Relaxed structures from a DFT study of Ti substituting for Rh at the Σ5 (310)[001] symmetric tilt grain boundary in CsCl-type RhAl

They can include metastable forms and reference structures, such as a clean host or a free molecule. Learned potentials proposed many of the starting structures, and made any amorphous part.

A periodic cell (Al78Rh77Ti), relaxed in r2SCAN with the first 24 atoms held:
156
Lattice="8.9356 0 0 0 9.419 0 0 0 25.4271" pbc="T T T"
Rh 0 4.357 0
Rh 2.979 4.357 0
Rh 5.957 4.357 0
Al 1.489 8.92 0
Al 4.468 8.92 0
Al 7.446 8.92 0
Rh 0 1.324 1.293
Rh 2.979 1.324 1.293
Rh 5.957 1.324 1.293
Al 1.489 6.071 1.302
Al 4.468 6.071 1.302
Al 7.446 6.071 1.302
Al 1.489 3.238 1.938
Al 4.468 3.238 1.938
Al 7.446 3.238 1.938
Al 1.489 3.238 23.49
Al 4.468 3.238 23.49
Al 7.446 3.238 23.49
Rh 0 1.324 24.134
Rh 2.979 1.324 24.134
Rh 5.957 1.324 24.134
Al 1.489 6.071 24.125
Al 4.468 6.071 24.125
Al 7.446 6.071 24.125
Rh 0 7.956 2.079
Rh 2.978 7.954 2.076
Rh 5.957 7.954 2.076
Al 4.468 0.433 3.049
Al 1.489 0.433 3.05
Al 7.446 0.433 3.05
Rh -0.001 5.091 3.054
Rh 2.978 5.092 3.056
Rh 5.957 5.092 3.056
Rh 0 2.329 4.018
Rh 2.978 2.331 4.014
Rh 5.957 2.331 4.015
Al 1.488 7.038 3.965
Al 4.468 7.039 3.965
Al 7.447 7.038 3.965
Al 1.489 4.176 4.941
Al 4.467 4.176 4.941
Al 7.446 4.175 4.941
Rh 2.978 8.907 4.948
Rh 5.958 8.907 4.948
Rh 0 8.907 4.956
Al 1.491 1.385 5.864
Al 4.467 1.386 5.857
Al 7.444 1.385 5.864
Rh -0.001 6.08 5.86
Rh 2.976 6.08 5.857
Rh 5.959 6.08 5.856
Rh -0.001 3.262 6.845
Rh 2.978 3.258 6.839
Rh 5.956 3.258 6.839
Al 1.485 7.954 6.833
Al 4.467 7.96 6.823
Al 7.45 7.954 6.833
Rh 2.984 0.433 7.745
Rh 5.951 0.433 7.745
Al 4.467 5.162 7.747
Rh 0 0.439 7.75
Al 1.486 5.163 7.753
Al 7.448 5.163 7.753
Al 1.488 2.297 8.738
Al 4.467 2.283 8.728
Al 7.448 2.297 8.738
Rh 2.984 7.014 8.684
Rh 5.951 7.014 8.684
Rh 8.935 7.023 8.749
Rh 0 4.223 9.636
Rh 2.993 4.224 9.626
Rh 5.941 4.223 9.626
Al 1.497 8.936 9.606
Al 7.438 8.937 9.606
Al 4.467 8.901 9.683
Rh 2.983 1.391 10.638
Rh 5.951 1.391 10.638
Rh 0 1.32 10.66
Al 1.566 6.023 10.662
Al 7.368 6.021 10.661
Al 4.467 6.157 10.774
Al 1.493 3.283 11.413
Al 4.467 3.303 11.42
Al 7.441 3.283 11.413
Rh 2.866 8.035 11.408
Rh 6.069 8.035 11.407
Ti 8.934 7.943 11.761
Rh -0.001 5.051 12.63
Al 4.469 0.475 12.714
Rh 2.979 5.067 12.693
Rh 5.956 5.067 12.693
Al 1.563 0.656 12.786
Al 7.374 0.656 12.786
Al 1.503 3.395 14.026
Al 4.469 3.405 14.031
Al 7.436 3.395 14.025
Rh 2.962 8.149 14.013
Rh 5.979 8.149 14.014
Rh 0.002 8.246 14.01
Al 1.477 6.221 14.608
Al 4.469 6.227 14.632
Al 7.462 6.221 14.608
Rh 0.002 1.518 14.842
Rh 2.993 1.515 14.824
Rh 5.947 1.516 14.825
Rh 0.001 4.372 15.764
Rh 2.979 4.371 15.782
Rh 5.96 4.371 15.782
Al 1.529 9.042 15.823
Al 4.47 9.014 15.783
Al 7.41 9.043 15.824
Al 1.494 2.417 16.703
Al 4.469 2.422 16.709
Al 7.444 2.417 16.703
Rh 0.002 7.114 16.717
Rh 2.98 7.11 16.736
Rh 5.959 7.11 16.736
Rh 0.001 0.521 17.681
Rh 2.988 0.529 17.691
Rh 5.95 0.529 17.691
Al 1.487 5.256 17.666
Al 4.469 5.254 17.671
Al 7.451 5.256 17.666
Rh 0.001 3.342 18.583
Rh 2.978 3.344 18.588
Rh 5.96 3.343 18.588
Al 1.489 8.031 18.591
Al 4.469 8.03 18.593
Al 7.449 8.03 18.591
Al 1.489 1.448 19.564
Al 7.448 1.448 19.564
Al 4.468 1.453 19.572
Rh 0.001 6.142 19.574
Rh 2.977 6.144 19.571
Rh 5.959 6.144 19.571
Al 1.489 4.232 20.486
Al 4.468 4.232 20.485
Al 7.447 4.232 20.486
Rh 0 8.958 20.475
Rh 2.979 8.959 20.478
Rh 5.957 8.959 20.478
Rh 0 2.371 21.413
Rh 2.977 2.373 21.413
Rh 5.959 2.373 21.414
Al 1.49 7.077 21.463
Al 4.468 7.077 21.462
Al 7.446 7.077 21.462
Al 1.49 0.458 22.371
Al 4.468 0.459 22.372
Al 7.446 0.458 22.371
Rh 0 5.115 22.374
Rh 2.978 5.118 22.372
Rh 5.957 5.118 22.371
Rh -0.001 7.968 23.352
Rh 2.978 7.968 23.353
Rh 5.957 7.968 23.353

A periodic cell (Al78Rh77Ti), relaxed in r2SCAN with the first 24 atoms held:
156
Lattice="8.9356 0 0 0 9.419 0 0 0 25.4271" pbc="T T T"
Rh 0 4.357 0
Rh 2.979 4.357 0
Rh 5.957 4.357 0
Al 1.489 8.92 0
Al 4.468 8.92 0
Al 7.446 8.92 0
Rh 0 1.324 1.293
Rh 2.979 1.324 1.293
Rh 5.957 1.324 1.293
Al 1.489 6.071 1.302
Al 4.468 6.071 1.302
Al 7.446 6.071 1.302
Al 1.489 3.238 1.938
Al 4.468 3.238 1.938
Al 7.446 3.238 1.938
Al 1.489 3.238 23.49
Al 4.468 3.238 23.49
Al 7.446 3.238 23.49
Rh 0 1.324 24.134
Rh 2.979 1.324 24.134
Rh 5.957 1.324 24.134
Al 1.489 6.071 24.125
Al 4.468 6.071 24.125
Al 7.446 6.071 24.125
Rh 0 7.961 2.071
Rh 2.978 7.961 2.07
Rh 5.958 7.961 2.071
Al 1.488 0.447 3.049
Al 4.468 0.447 3.049
Al 7.447 0.447 3.049
Rh 0 5.103 3.05
Rh 2.978 5.102 3.051
Rh 5.957 5.102 3.052
Rh 0 2.351 4.014
Rh 2.978 2.351 4.014
Rh 5.956 2.35 4.014
Al 1.489 7.058 3.959
Al 4.468 7.058 3.958
Al 7.446 7.058 3.959
Al 1.489 4.2 4.939
Al 4.468 4.2 4.942
Al 7.446 4.2 4.94
Rh -0.001 8.936 4.942
Rh 2.978 8.937 4.94
Rh 5.957 8.937 4.94
Rh 0 6.111 5.84
Rh 2.98 6.11 5.843
Rh 5.955 6.11 5.843
Al 1.488 1.415 5.867
Al 4.467 1.415 5.868
Al 7.446 1.416 5.867
Rh -0.001 3.299 6.837
Rh 2.979 3.295 6.841
Rh 5.955 3.295 6.841
Al 1.492 8.005 6.814
Al 4.467 8.008 6.805
Al 7.442 8.005 6.814
Rh -0.001 0.482 7.747
Al 1.491 5.204 7.739
Al 4.467 5.201 7.747
Al 7.443 5.203 7.739
Rh 2.978 0.476 7.75
Rh 5.956 0.476 7.751
Rh -0.001 7.078 8.64
Al 4.467 2.336 8.743
Al 1.484 2.352 8.742
Al 7.451 2.351 8.742
Rh 2.991 7.072 8.658
Rh 5.943 7.071 8.658
Rh -0.001 4.311 9.621
Rh 2.99 4.289 9.629
Rh 5.945 4.289 9.629
Al 1.481 8.977 9.661
Al 4.467 8.97 9.664
Al 7.453 8.977 9.662
Rh 2.974 1.449 10.642
Rh 5.958 1.448 10.643
Rh 8.934 1.446 10.642
Al 1.559 6.184 10.582
Al 7.375 6.184 10.582
Al 4.467 6.16 10.787
Al 1.464 3.36 11.418
Al 4.466 3.359 11.42
Al 7.468 3.36 11.418
Rh 0 7.973 11.396
Rh 2.974 8.076 11.421
Rh 5.959 8.075 11.422
Al 1.438 0.452 12.715
Al 4.468 0.494 12.715
Al 7.499 0.453 12.715
Rh 2.933 5.087 12.717
Rh 6.003 5.086 12.718
Ti -0.001 5.502 12.716
Al 1.467 3.362 14.012
Al 4.469 3.36 14.012
Al 7.473 3.361 14.013
Rh 0.001 7.975 14.033
Rh 2.977 8.076 14.005
Rh 5.963 8.076 14.005
Al 4.469 6.162 14.644
Rh 0.003 1.446 14.788
Rh 2.978 1.449 14.787
Rh 5.962 1.449 14.787
Al 1.561 6.186 14.848
Al 7.377 6.186 14.848
Rh 0.002 4.313 15.808
Rh 2.991 4.29 15.8
Rh 5.947 4.29 15.8
Al 1.484 8.977 15.767
Al 4.469 8.969 15.764
Al 7.455 8.977 15.767
Al 4.469 2.337 16.686
Al 1.485 2.353 16.687
Al 7.453 2.353 16.687
Rh 0.002 7.08 16.789
Rh 2.994 7.073 16.771
Rh 5.945 7.073 16.771
Rh 0.001 0.483 17.681
Rh 2.98 0.478 17.678
Rh 5.958 0.478 17.678
Al 1.493 5.205 17.69
Al 4.469 5.203 17.681
Al 7.445 5.205 17.689
Rh 0.001 3.299 18.592
Rh 2.981 3.296 18.587
Rh 5.957 3.296 18.586
Al 1.494 8.005 18.614
Al 4.469 8.009 18.623
Al 7.444 8.005 18.614
Al 1.489 1.417 19.561
Al 4.468 1.416 19.561
Al 7.447 1.417 19.561
Rh 0 6.112 19.588
Rh 2.98 6.111 19.585
Rh 5.956 6.111 19.585
Al 1.489 4.2 20.489
Al 4.468 4.2 20.486
Al 7.447 4.2 20.489
Rh 0.001 8.936 20.486
Rh 2.978 8.937 20.488
Rh 5.958 8.937 20.488
Rh 0 2.35 21.413
Rh 2.979 2.351 21.413
Rh 5.957 2.351 21.413
Al 1.489 7.058 21.468
Al 4.468 7.058 21.47
Al 7.447 7.058 21.468
Al 1.489 0.448 22.378
Al 4.468 0.448 22.378
Al 7.447 0.448 22.378
Rh 0 5.103 22.378
Rh 2.978 5.103 22.377
Rh 5.957 5.103 22.376
Rh -0.001 7.962 23.356
Rh 2.978 7.961 23.357
Rh 5.957 7.962 23.356

A periodic cell (Al78Rh77Ti), relaxed in r2SCAN with the first 24 atoms held:
156
Lattice="8.9356 0 0 0 9.419 0 0 0 25.4271" pbc="T T T"
Rh 0 4.357 0
Rh 2.979 4.357 0
Rh 5.957 4.357 0
Al 1.489 8.92 0
Al 4.468 8.92 0
Al 7.446 8.92 0
Rh 0 1.324 1.293
Rh 2.979 1.324 1.293
Rh 5.957 1.324 1.293
Al 1.489 6.071 1.302
Al 4.468 6.071 1.302
Al 7.446 6.071 1.302
Al 1.489 3.238 1.938
Al 4.468 3.238 1.938
Al 7.446 3.238 1.938
Al 1.489 3.238 23.49
Al 4.468 3.238 23.49
Al 7.446 3.238 23.49
Rh 0 1.324 24.134
Rh 2.979 1.324 24.134
Rh 5.957 1.324 24.134
Al 1.489 6.071 24.125
Al 4.468 6.071 24.125
Al 7.446 6.071 24.125
Rh 0 7.967 2.079
Rh 2.978 7.966 2.075
Rh 5.957 7.966 2.075
Al 1.488 0.454 3.055
Al 4.467 0.454 3.054
Al 7.446 0.454 3.055
Rh -0.001 5.113 3.061
Rh 2.977 5.112 3.055
Rh 5.958 5.112 3.055
Rh 0 2.364 4.02
Rh 2.975 2.364 4.012
Rh 5.96 2.364 4.012
Al 1.488 7.07 3.966
Al 4.467 7.07 3.965
Al 7.447 7.07 3.966
Al 1.487 4.221 4.946
Al 4.467 4.22 4.937
Al 7.447 4.221 4.946
Rh -0.001 8.951 4.962
Rh 2.976 8.951 4.95
Rh 5.958 8.951 4.951
Al 1.484 1.435 5.871
Al 4.467 1.443 5.852
Al 7.45 1.434 5.871
Rh -0.001 6.137 5.87
Rh 2.974 6.132 5.851
Rh 5.96 6.131 5.852
Rh 2.976 3.323 6.835
Rh 5.957 3.323 6.835
Al 1.485 8.02 6.837
Al 4.467 8.016 6.826
Al 7.448 8.02 6.837
Rh 8.935 3.328 6.851
Rh 2.994 0.512 7.736
Rh 5.939 0.512 7.736
Al 4.467 5.223 7.728
Rh 8.935 0.52 7.784
Al 1.478 5.234 7.769
Al 7.456 5.234 7.769
Al 1.496 2.402 8.732
Al 4.467 2.382 8.748
Al 7.437 2.401 8.733
Rh 2.99 7.075 8.679
Rh 5.943 7.074 8.679
Rh 8.934 7.09 8.736
Rh 2.997 4.353 9.623
Rh 5.937 4.352 9.623
Al 1.577 8.956 9.561
Al 7.355 8.957 9.562
Rh 8.935 4.323 9.69
Al 4.466 9.018 9.661
Rh 2.94 1.498 10.625
Rh 5.989 1.497 10.625
Ti 0.001 1.339 10.848
Al 1.476 6.222 10.809
Al 4.467 6.204 10.805
Al 7.457 6.221 10.809
Al 4.466 3.375 11.407
Al 1.594 3.467 11.417
Al 7.34 3.463 11.417
Rh 2.97 8.124 11.41
Rh 5.962 8.123 11.411
Rh 8.933 8.36 11.393
Al 4.469 0.502 12.721
Rh 0.001 5.022 12.742
Rh 2.992 5.098 12.764
Rh 5.946 5.097 12.764
Al 1.654 0.451 12.888
Al 7.283 0.453 12.887
Al 1.51 3.279 13.994
Al 4.47 3.31 14.017
Al 7.431 3.278 13.994
Rh 0.003 8.015 13.978
Rh 3.011 8.029 14.037
Rh 5.932 8.029 14.038
Al 1.491 6.13 14.674
Al 4.47 6.117 14.723
Al 7.449 6.13 14.674
Rh 0.003 1.395 14.76
Rh 3.004 1.413 14.855
Rh 5.937 1.414 14.856
Rh 0.002 4.255 15.761
Rh 2.976 4.261 15.789
Rh 5.964 4.261 15.789
Al 1.493 8.915 15.765
Al 4.47 8.922 15.812
Al 7.448 8.915 15.765
Al 1.484 2.32 16.691
Al 4.469 2.336 16.731
Al 7.455 2.321 16.691
Rh 0.002 7.027 16.732
Rh 2.979 7.022 16.758
Rh 5.961 7.022 16.758
Rh 0.002 0.449 17.654
Rh 2.976 0.447 17.688
Rh 5.963 0.446 17.689
Al 1.487 5.174 17.666
Al 4.469 5.174 17.677
Al 7.452 5.174 17.667
Rh 0.002 3.274 18.578
Rh 2.975 3.276 18.589
Rh 5.964 3.276 18.589
Al 1.49 7.97 18.597
Al 4.469 7.969 18.606
Al 7.449 7.97 18.597
Al 1.488 1.393 19.559
Al 4.469 1.394 19.565
Al 7.449 1.393 19.559
Rh 0.001 6.09 19.569
Rh 2.977 6.088 19.578
Rh 5.96 6.088 19.578
Al 1.489 4.186 20.487
Al 4.468 4.185 20.486
Al 7.448 4.186 20.487
Rh 0.001 8.918 20.47
Rh 2.978 8.916 20.482
Rh 5.959 8.915 20.482
Rh 0 2.337 21.408
Rh 2.978 2.338 21.411
Rh 5.958 2.337 21.411
Al 1.49 7.045 21.462
Al 4.469 7.043 21.463
Al 7.447 7.045 21.462
Al 1.489 0.438 22.375
Al 4.468 0.439 22.376
Al 7.447 0.438 22.375
Rh 0 5.096 22.371
Rh 2.978 5.095 22.375
Rh 5.957 5.095 22.374
Rh 0 7.957 23.35
Rh 2.978 7.957 23.352
Rh 5.958 7.958 23.352

A periodic cell (Al78Rh77Ti), relaxed in r2SCAN with the first 24 atoms held:
156
Lattice="8.9356 0 0 0 9.419 0 0 0 25.4271" pbc="T T T"
Rh 0 4.357 0
Rh 2.979 4.357 0
Rh 5.957 4.357 0
Al 1.489 8.92 0
Al 4.468 8.92 0
Al 7.446 8.92 0
Rh 0 1.324 1.293
Rh 2.979 1.324 1.293
Rh 5.957 1.324 1.293
Al 1.489 6.071 1.302
Al 4.468 6.071 1.302
Al 7.446 6.071 1.302
Al 1.489 3.238 1.938
Al 4.468 3.238 1.938
Al 7.446 3.238 1.938
Al 1.489 3.238 23.49
Al 4.468 3.238 23.49
Al 7.446 3.238 23.49
Rh 0 1.324 24.134
Rh 2.979 1.324 24.134
Rh 5.957 1.324 24.134
Al 1.489 6.071 24.125
Al 4.468 6.071 24.125
Al 7.446 6.071 24.125
Rh 0 7.964 2.075
Rh 2.976 7.965 2.07
Rh 5.96 7.965 2.07
Al 1.488 0.448 3.056
Al 4.468 0.449 3.055
Al 7.447 0.449 3.056
Rh -0.001 5.109 3.059
Rh 2.977 5.107 3.052
Rh 5.957 5.108 3.052
Al 4.467 7.078 3.944
Rh -0.001 2.357 4.015
Rh 2.977 2.355 4.014
Rh 5.957 2.355 4.014
Al 1.486 7.069 3.964
Al 7.449 7.069 3.964
Al 1.484 4.204 4.942
Al 4.467 4.206 4.936
Al 7.45 4.204 4.942
Rh 2.976 8.941 4.953
Rh 5.958 8.941 4.953
Rh 8.935 8.944 4.96
Rh 2.996 6.133 5.831
Rh 5.938 6.133 5.831
Al 1.481 1.431 5.87
Al 4.467 1.413 5.863
Al 7.453 1.431 5.87
Rh -0.001 6.131 5.857
Rh 2.994 3.3 6.833
Rh 5.94 3.3 6.833
Al 4.467 8.004 6.846
Rh 8.935 3.328 6.874
Al 1.476 8.006 6.859
Al 7.458 8.006 6.859
Al 1.586 5.229 7.654
Al 7.347 5.23 7.653
Rh 2.976 0.488 7.751
Rh 5.957 0.488 7.751
Rh 8.934 0.489 7.755
Al 4.466 5.216 7.784
Al 1.51 2.352 8.734
Al 7.423 2.351 8.734
Rh 2.976 7.079 8.707
Rh 5.957 7.079 8.706
Al 4.467 2.393 8.753
Rh 8.934 6.938 8.759
Ti 8.934 4.508 9.614
Al 4.466 9.008 9.63
Rh 2.943 4.333 9.657
Rh 5.991 4.333 9.657
Al 1.48 8.986 9.652
Al 7.451 8.986 9.652
Rh 2.982 1.49 10.639
Rh 5.949 1.49 10.64
Rh 8.934 1.494 10.617
Al 4.466 6.187 10.806
Al 1.594 6.236 10.968
Al 7.34 6.235 10.968
Al 4.466 3.393 11.409
Rh 8.934 8.12 11.414
Rh 3.007 8.169 11.424
Rh 5.925 8.168 11.424
Al 1.509 3.351 11.459
Al 7.422 3.351 11.459
Al 1.483 0.502 12.717
Al 4.468 0.531 12.746
Al 7.453 0.501 12.718
Rh 0 5.049 12.76
Rh 2.997 5.063 12.811
Rh 5.938 5.064 12.812
Al 1.49 3.33 14.049
Al 4.47 3.318 14.037
Al 7.449 3.33 14.05
Rh 0.003 8.061 14.012
Rh 2.98 8.071 14.015
Rh 5.962 8.072 14.015
Al 1.495 6.163 14.694
Al 4.469 6.168 14.705
Al 7.444 6.163 14.694
Rh 0.002 1.43 14.8
Rh 2.983 1.431 14.813
Rh 5.958 1.432 14.813
Rh 0.001 4.296 15.8
Rh 2.981 4.287 15.804
Rh 5.957 4.287 15.804
Al 1.491 8.949 15.777
Al 4.47 8.947 15.779
Al 7.449 8.949 15.777
Al 1.489 2.339 16.701
Al 4.469 2.338 16.703
Al 7.45 2.339 16.701
Rh 2.98 7.049 16.755
Rh 5.96 7.049 16.755
Rh 0.002 7.054 16.752
Rh 0.002 0.467 17.678
Rh 2.979 0.466 17.681
Rh 5.959 0.465 17.681
Al 1.491 5.198 17.682
Al 4.469 5.198 17.683
Al 7.447 5.198 17.682
Rh 0.002 3.291 18.586
Rh 2.98 3.29 18.589
Rh 5.958 3.29 18.588
Al 1.49 7.989 18.603
Al 4.469 7.988 18.603
Al 7.448 7.989 18.603
Al 1.49 1.408 19.562
Al 4.469 1.407 19.562
Al 7.447 1.408 19.562
Rh 0.001 6.104 19.58
Rh 2.979 6.104 19.582
Rh 5.958 6.104 19.582
Al 1.49 4.195 20.488
Al 4.468 4.195 20.488
Al 7.447 4.195 20.488
Rh 0.001 8.928 20.481
Rh 2.979 8.928 20.482
Rh 5.958 8.928 20.482
Rh 0 2.347 21.411
Rh 2.978 2.346 21.412
Rh 5.957 2.346 21.412
Al 1.49 7.054 21.466
Al 4.468 7.054 21.466
Al 7.447 7.054 21.466
Al 1.49 0.444 22.376
Al 4.468 0.444 22.376
Al 7.446 0.444 22.376
Rh 0 5.101 22.375
Rh 2.978 5.1 22.375
Rh 5.957 5.101 22.375
Rh -0.001 7.96 23.355
Rh 2.978 7.96 23.355
Rh 5.956 7.96 23.354

A periodic cell (Al78Rh77Ti, net moment 1 μB), relaxed in r2SCAN with the first 24 atoms held:
156
Lattice="8.9356 0 0 0 9.419 0 0 0 25.4271" pbc="T T T"
Rh 0 4.357 0
Rh 2.979 4.357 0
Rh 5.957 4.357 0
Al 1.489 8.92 0
Al 4.468 8.92 0
Al 7.446 8.92 0
Rh 0 1.324 1.293
Rh 2.979 1.324 1.293
Rh 5.957 1.324 1.293
Al 1.489 6.071 1.302
Al 4.468 6.071 1.302
Al 7.446 6.071 1.302
Al 1.489 3.238 1.938
Al 4.468 3.238 1.938
Al 7.446 3.238 1.938
Al 1.489 3.238 23.49
Al 4.468 3.238 23.49
Al 7.446 3.238 23.49
Rh 0 1.324 24.134
Rh 2.979 1.324 24.134
Rh 5.957 1.324 24.134
Al 1.489 6.071 24.125
Al 4.468 6.071 24.125
Al 7.446 6.071 24.125
Rh 0 7.961 2.071
Rh 2.978 7.961 2.071
Rh 5.958 7.961 2.071
Al 1.488 0.447 3.05
Al 4.468 0.446 3.05
Al 7.447 0.447 3.05
Rh 0 5.103 3.051
Rh 2.978 5.102 3.051
Rh 5.957 5.102 3.052
Rh 0 2.351 4.013
Rh 2.979 2.351 4.014
Rh 5.956 2.35 4.015
Al 1.489 7.058 3.96
Al 4.468 7.059 3.958
Al 7.446 7.058 3.96
Al 1.489 4.2 4.94
Al 4.468 4.2 4.942
Al 7.446 4.2 4.94
Rh -0.001 8.936 4.942
Rh 2.978 8.936 4.941
Rh 5.957 8.937 4.941
Rh 0 6.111 5.841
Rh 2.98 6.11 5.844
Rh 5.955 6.11 5.844
Al 1.488 1.416 5.867
Al 4.467 1.415 5.868
Al 7.446 1.416 5.868
Rh -0.001 3.298 6.835
Rh 2.979 3.295 6.841
Rh 5.955 3.296 6.842
Al 1.492 8.004 6.816
Al 4.467 8.008 6.808
Al 7.443 8.004 6.816
Rh -0.001 0.483 7.747
Al 1.491 5.204 7.74
Al 4.467 5.203 7.748
Al 7.444 5.204 7.74
Rh 2.978 0.476 7.75
Rh 5.957 0.476 7.751
Rh -0.001 7.079 8.643
Al 4.467 2.336 8.743
Al 1.484 2.353 8.742
Al 7.451 2.353 8.743
Rh 2.99 7.071 8.66
Rh 5.944 7.071 8.66
Rh -0.001 4.311 9.617
Rh 2.989 4.29 9.628
Rh 5.945 4.29 9.628
Al 1.481 8.979 9.661
Al 4.467 8.969 9.664
Al 7.453 8.979 9.661
Rh 2.975 1.448 10.642
Rh 5.958 1.447 10.643
Rh 8.934 1.453 10.644
Al 1.556 6.18 10.594
Al 7.379 6.18 10.595
Al 4.467 6.16 10.787
Al 1.469 3.365 11.418
Al 4.466 3.357 11.419
Al 7.465 3.365 11.418
Rh 0 7.988 11.393
Rh 2.973 8.076 11.42
Rh 5.961 8.075 11.421
Al 1.439 0.453 12.715
Al 4.468 0.489 12.716
Al 7.498 0.453 12.715
Rh 2.95 5.077 12.716
Rh 5.986 5.076 12.717
Ti 0 5.508 12.715
Al 1.471 3.367 14.013
Al 4.469 3.358 14.012
Al 7.469 3.366 14.013
Rh 0.002 7.988 14.035
Rh 2.975 8.076 14.006
Rh 5.965 8.076 14.006
Al 4.469 6.162 14.643
Rh 2.978 1.448 14.787
Rh 5.962 1.448 14.787
Rh 0.003 1.454 14.786
Al 1.557 6.182 14.835
Al 7.381 6.182 14.835
Rh 0.001 4.312 15.812
Rh 2.991 4.291 15.801
Rh 5.947 4.291 15.801
Al 1.484 8.979 15.767
Al 4.47 8.969 15.763
Al 7.455 8.979 15.767
Al 4.469 2.337 16.686
Al 1.485 2.354 16.687
Al 7.453 2.354 16.687
Rh 0.002 7.08 16.786
Rh 2.992 7.072 16.769
Rh 5.947 7.072 16.769
Rh 0.001 0.483 17.681
Rh 2.98 0.478 17.678
Rh 5.958 0.478 17.677
Al 1.492 5.205 17.689
Al 4.469 5.204 17.681
Al 7.445 5.205 17.688
Rh 0.001 3.299 18.594
Rh 2.981 3.296 18.586
Rh 5.957 3.296 18.586
Al 1.494 8.005 18.612
Al 4.469 8.008 18.62
Al 7.444 8.005 18.612
Al 1.489 1.417 19.561
Al 4.468 1.416 19.56
Al 7.447 1.417 19.561
Rh 0 6.112 19.587
Rh 2.98 6.111 19.585
Rh 5.956 6.111 19.585
Al 1.49 4.2 20.488
Al 4.468 4.2 20.486
Al 7.447 4.2 20.488
Rh 0.001 8.936 20.485
Rh 2.978 8.936 20.487
Rh 5.958 8.936 20.487
Rh 0 2.35 21.414
Rh 2.979 2.351 21.413
Rh 5.956 2.351 21.413
Al 1.489 7.058 21.468
Al 4.468 7.059 21.469
Al 7.447 7.058 21.468
Al 1.489 0.448 22.378
Al 4.468 0.448 22.378
Al 7.447 0.448 22.377
Rh 0 5.103 22.377
Rh 2.979 5.103 22.377
Rh 5.957 5.103 22.376
Rh -0.001 7.962 23.356
Rh 2.977 7.962 23.356
Rh 5.957 7.962 23.356
